Relaxed point defects in NiSi64 (R-3m)

Each is one defect in a periodic cell, named by the atoms that it adds and removes. Nearby atoms may have rearranged, and its site needn't be the most stable one. Unless it was free, the lattice is the bulk crystal's, which may come from another functional.

Rh in place of one Si atom (NiRhSi63, charge -1), loosely relaxed in r2SCAN:
65
Lattice="-7.7048 4.4484 6.3027 -7.7048 -4.4484 -6.3027 0 -8.8968 6.3027" pbc="T T T"
Si -7.656 -6.674 -3.576
Si -5.782 -3.318 -3.57
Si -9.607 -3.362 -3.547
Si -7.676 -4.456 -2.756
Si -7.74 -10.955 -0.351
Si -9.655 -7.754 -0.398
Si -5.767 -7.781 -0.386
Si -11.537 -4.521 -0.405
Si -7.693 -4.463 -0.394
Si -3.84 -4.456 -0.431
Si -9.693 -1.147 -0.395
Si -5.796 -1.094 -0.399
Si -1.873 -1.165 -0.344
Rh -13.438 -0.966 -0.317
Si -11.683 -2.323 0.284
Si -7.738 -8.784 0.418
Si -9.617 -5.568 0.406
Si -5.756 -5.558 0.398
Si -7.722 -2.234 0.397
Si -3.867 -2.233 0.377
Si -1.909 -5.58 2.746
Si -3.842 -2.25 2.736
Si -11.581 -2.236 2.692
Si -11.556 -8.934 2.811
Si -7.693 -8.893 2.77
Si -3.824 -8.906 2.775
Si -13.469 -5.591 2.771
Si -9.626 -5.578 2.767
Si -5.766 -5.579 2.763
Si -7.696 -2.243 2.758
Si -9.609 1.113 2.772
Si -5.756 1.093 2.779
Si -9.638 -3.339 3.53
Si -1.907 -3.344 3.52
Si -11.561 -0.005 3.503
Si -3.831 -0.036 3.539
Si -9.607 -10.029 3.551
Si -5.764 -10.005 3.55
Si -11.545 -6.694 3.57
Si -7.697 -6.677 3.57
Si -3.837 -6.68 3.556
Si -13.467 -3.356 3.555
Si -5.766 -3.354 3.55
Si -7.685 -0.021 3.554
Si -11.589 -6.67 5.927
Si -7.729 -6.698 5.932
Si -3.853 -6.699 5.921
Si -5.783 -3.372 5.916
Si -9.653 -3.318 5.909
Si -7.669 -0.01 5.915
Si -7.547 2.228 6.635
Si -9.669 -7.809 6.708
Si -5.789 -7.784 6.722
Si -1.908 -7.774 6.7
Si -13.588 -7.641 6.691
Si -7.727 -4.459 6.691
Si -3.86 -4.473 6.721
Si -11.552 -4.448 6.715
Si -5.765 -1.154 6.706
Si -9.616 -1.096 6.687
Si -7.624 -4.491 9.066
Si -9.591 -5.546 9.882
Si -7.699 -2.225 9.876
Si -5.753 -5.64 9.998
Ni -8.001 -4.174 11.345

Rh in place of one Si atom (NiRhSi63, charge +1), relaxed in r2SCAN:
65
Lattice="-7.7048 4.4484 6.3027 -7.7048 -4.4484 -6.3027 0 -8.8968 6.3027" pbc="T T T"
Si -5.782 -3.356 -3.567
Si -7.685 -6.635 -3.54
Si -9.628 -3.325 -3.531
Si -7.701 -4.426 -2.739
Si -7.727 -11.04 -0.462
Si -9.598 -7.806 -0.374
Si -5.762 -7.779 -0.407
Si -11.515 -4.488 -0.394
Si -7.683 -4.45 -0.382
Si -3.841 -4.454 -0.41
Rh -13.328 -1.243 -0.351
Si -9.568 -1.088 -0.397
Si -5.749 -1.096 -0.398
Si -2.037 -1.104 -0.449
Si -7.666 -8.877 0.437
Si -9.595 -5.583 0.407
Si -5.757 -5.561 0.398
Si -11.403 -2.29 0.432
Si -3.868 -2.263 0.447
Si -7.657 -2.232 0.417
Si -3.875 -8.885 2.729
Si -13.464 -5.54 2.734
Si -1.938 -5.53 2.734
Si -9.626 1.11 2.737
Si -11.547 -8.884 2.797
Si -7.691 -8.895 2.787
Si -9.607 -5.559 2.766
Si -5.771 -5.546 2.758
Si -11.538 -2.217 2.792
Si -7.683 -2.213 2.774
Si -3.846 -2.21 2.799
Si -5.773 1.136 2.785
Si -5.767 -10.02 3.54
Si -11.547 -6.653 3.537
Si -3.848 -6.664 3.528
Si -13.477 -3.326 3.537
Si -11.55 0.017 3.537
Si -7.699 0.019 3.539
Si -9.618 -10.003 3.557
Si -7.683 -6.665 3.563
Si -9.594 -3.341 3.566
Si -5.769 -3.332 3.573
Si -1.914 -3.324 3.556
Si -3.843 0.022 3.559
Si -11.583 -6.71 5.886
Si -7.694 -6.659 5.924
Si -3.862 -6.65 5.888
Si -9.626 -3.338 5.932
Si -5.771 -3.316 5.93
Si -7.69 0.054 5.889
Si -13.493 -7.934 6.66
Si -9.628 -7.772 6.689
Si -5.767 -7.767 6.715
Si -1.96 -7.749 6.724
Si -11.566 -4.467 6.682
Si -7.685 -4.44 6.719
Si -3.853 -4.441 6.715
Si -9.614 -1.087 6.685
Si -5.768 -1.078 6.689
Si -7.658 2.318 6.688
Si -7.725 -4.425 9.107
Si -9.672 -5.563 9.813
Si -7.706 -2.167 9.803
Si -5.792 -5.528 9.931
Ni -7.821 -4.372 12.102

Rh in place of one Si atom (NiRhSi63, atomic moments summing to 0.5 μB), relaxed in r2SCAN:
65
Lattice="-7.7048 4.4484 6.3027 -7.7048 -4.4484 -6.3027 0 -8.8968 6.3027" pbc="T T T"
Si -7.666 -6.666 -3.571
Si -9.608 -3.359 -3.554
Si -5.775 -3.342 -3.564
Si -7.683 -4.454 -2.755
Si -7.707 -11.006 -0.357
Si -9.646 -7.762 -0.402
Si -5.77 -7.782 -0.4
Si -11.546 -4.489 -0.407
Si -7.693 -4.462 -0.396
Si -3.839 -4.457 -0.417
Si -9.659 -1.125 -0.407
Si -5.789 -1.095 -0.414
Si -1.92 -1.147 -0.381
Rh -13.451 -1.036 -0.359
Si -11.609 -2.279 0.337
Si -7.725 -8.812 0.408
Si -9.622 -5.56 0.398
Si -5.76 -5.562 0.395
Si -7.707 -2.236 0.39
Si -3.878 -2.24 0.389
Si -11.573 -2.23 2.725
Si -7.697 -2.239 2.749
Si -3.847 -2.239 2.745
Si -11.555 -8.918 2.793
Si -7.699 -8.898 2.76
Si -3.841 -8.906 2.755
Si -13.468 -5.59 2.763
Si -9.621 -5.575 2.757
Si -5.764 -5.576 2.758
Si -1.912 -5.574 2.751
Si -9.611 1.098 2.76
Si -5.763 1.093 2.765
Si -9.616 -10.027 3.539
Si -5.772 -10.013 3.533
Si -3.838 -6.683 3.545
Si -13.473 -3.356 3.542
Si -5.77 -3.35 3.539
Si -9.627 -3.344 3.53
Si -1.914 -3.341 3.52
Si -11.554 -0.004 3.523
Si -7.687 -0.019 3.544
Si -3.832 -0.019 3.538
Si -11.541 -6.686 3.555
Si -7.693 -6.678 3.553
Si -11.565 -6.686 5.909
Si -7.712 -6.69 5.915
Si -3.846 -6.687 5.908
Si -5.775 -3.352 5.901
Si -9.652 -3.327 5.905
Si -7.679 -0.009 5.902
Si -7.61 2.233 6.642
Si -9.642 -7.799 6.7
Si -5.776 -7.78 6.706
Si -1.909 -7.776 6.692
Si -13.538 -7.719 6.684
Si -11.56 -4.456 6.698
Si -7.711 -4.454 6.664
Si -3.861 -4.465 6.707
Si -9.617 -1.102 6.694
Si -5.767 -1.134 6.702
Si -7.674 -4.475 9.037
Si -9.62 -5.566 9.848
Si -5.774 -5.611 9.935
Si -7.697 -2.226 9.866
Ni -7.972 -4.217 11.343

Rh in place of one Si atom (NiRhSi63, charge -3), relaxed in r2SCAN:
65
Lattice="-7.7048 4.4484 6.3027 -7.7048 -4.4484 -6.3027 0 -8.8968 6.3027" pbc="T T T"
Si -7.64 -6.685 -3.626
Si -9.601 -3.359 -3.548
Si -5.729 -3.301 -3.524
Si -7.654 -4.461 -2.774
Si -9.659 -7.758 -0.393
Si -5.783 -7.797 -0.392
Si -7.693 -4.469 -0.404
Si -3.832 -4.451 -0.384
Si -11.548 -4.393 -0.362
Si -5.829 -1.084 -0.408
Rh -13.579 -0.969 -0.41
Si -7.619 -11.086 -0.325
Si -1.917 -1.193 -0.346
Si -9.686 -1.145 -0.345
Si -11.733 -2.151 0.34
Si -7.748 -8.858 0.387
Si -9.636 -5.552 0.4
Si -5.762 -5.568 0.397
Si -7.73 -2.234 0.399
Si -3.911 -2.209 0.398
Si -11.536 -2.216 2.701
Si -11.604 -8.967 2.842
Si -7.712 -8.907 2.753
Si -3.839 -8.916 2.768
Si -13.466 -5.593 2.778
Si -9.633 -5.586 2.768
Si -5.764 -5.582 2.764
Si -1.887 -5.58 2.768
Si -7.685 -2.259 2.76
Si -3.836 -2.222 2.757
Si -9.596 1.121 2.785
Si -5.759 1.088 2.759
Si -13.446 -3.344 3.544
Si -9.639 -3.337 3.529
Si -1.896 -3.329 3.52
Si -9.624 -10.029 3.583
Si -5.783 -9.995 3.562
Si -11.547 -6.71 3.594
Si -7.699 -6.687 3.559
Si -3.826 -6.683 3.562
Si -5.739 -3.35 3.559
Si -11.529 0.001 3.556
Si -7.677 -0.028 3.553
Si -3.833 -0.003 3.575
Si -7.691 -6.681 5.921
Si -3.819 -6.702 5.932
Si -9.687 -3.305 5.889
Si -5.766 -3.345 5.913
Si -7.684 -0.035 5.912
Si -11.535 -6.655 5.965
Si -7.741 -4.415 6.628
Si -7.619 2.196 6.564
Si -9.615 -7.793 6.722
Si -5.758 -7.786 6.714
Si -1.874 -7.803 6.691
Si -3.864 -4.473 6.744
Si -11.558 -4.436 6.71
Si -9.61 -1.111 6.714
Si -5.748 -1.118 6.708
Si -13.431 -7.721 6.764
Si -7.653 -4.483 8.969
Si -5.882 -5.656 9.937
Si -9.605 -5.537 9.866
Si -7.684 -2.255 9.883
Ni -8.065 -4.24 11.241

Rh in place of one Si atom (NiRhSi63, charge -2, atomic moments summing to 0.4 μB), relaxed in r2SCAN:
65
Lattice="-7.7048 4.4484 6.3027 -7.7048 -4.4484 -6.3027 0 -8.8968 6.3027" pbc="T T T"
Si -7.645 -6.678 -3.618
Si -9.605 -3.362 -3.558
Si -5.759 -3.31 -3.561
Si -7.667 -4.46 -2.776
Si -9.656 -7.755 -0.405
Si -5.77 -7.785 -0.399
Si -11.542 -4.451 -0.393
Si -7.694 -4.467 -0.41
Si -3.835 -4.45 -0.418
Si -1.901 -1.178 -0.358
Si -9.679 -1.146 -0.38
Si -5.807 -1.091 -0.413
Rh -13.506 -0.971 -0.378
Si -7.685 -11.001 -0.341
Si -11.694 -2.232 0.303
Si -7.74 -8.809 0.399
Si -9.63 -5.559 0.394
Si -5.757 -5.561 0.388
Si -7.72 -2.236 0.387
Si -3.888 -2.221 0.383
Si -1.897 -5.581 2.748
Si -7.691 -2.254 2.749
Si -11.554 -2.229 2.689
Si -3.838 -2.241 2.741
Si -11.58 -8.957 2.821
Si -7.698 -8.899 2.757
Si -3.83 -8.912 2.76
Si -13.469 -5.595 2.765
Si -9.631 -5.586 2.758
Si -5.764 -5.581 2.756
Si -9.604 1.111 2.768
Si -5.758 1.079 2.751
Si -5.77 -10.004 3.548
Si -3.83 -6.684 3.547
Si -13.455 -3.35 3.537
Si -5.754 -3.354 3.549
Si -9.637 -3.343 3.525
Si -1.896 -3.338 3.51
Si -11.549 -0.004 3.519
Si -7.682 -0.029 3.543
Si -3.832 -0.024 3.547
Si -9.611 -10.03 3.558
Si -11.549 -6.707 3.573
Si -7.698 -6.681 3.56
Si -11.57 -6.667 5.937
Si -7.712 -6.687 5.922
Si -3.839 -6.698 5.914
Si -5.774 -3.36 5.909
Si -9.661 -3.315 5.894
Si -7.678 -0.021 5.903
Si -7.586 2.217 6.579
Si -9.645 -7.802 6.705
Si -5.774 -7.788 6.703
Si -1.896 -7.784 6.686
Si -13.521 -7.682 6.716
Si -3.86 -4.473 6.727
Si -11.55 -4.445 6.7
Si -7.728 -4.438 6.667
Si -9.613 -1.105 6.69
Si -5.755 -1.134 6.696
Si -7.639 -4.497 9.031
Si -9.6 -5.548 9.868
Si -7.692 -2.241 9.876
Si -5.809 -5.67 9.96
Ni -8.018 -4.184 11.325
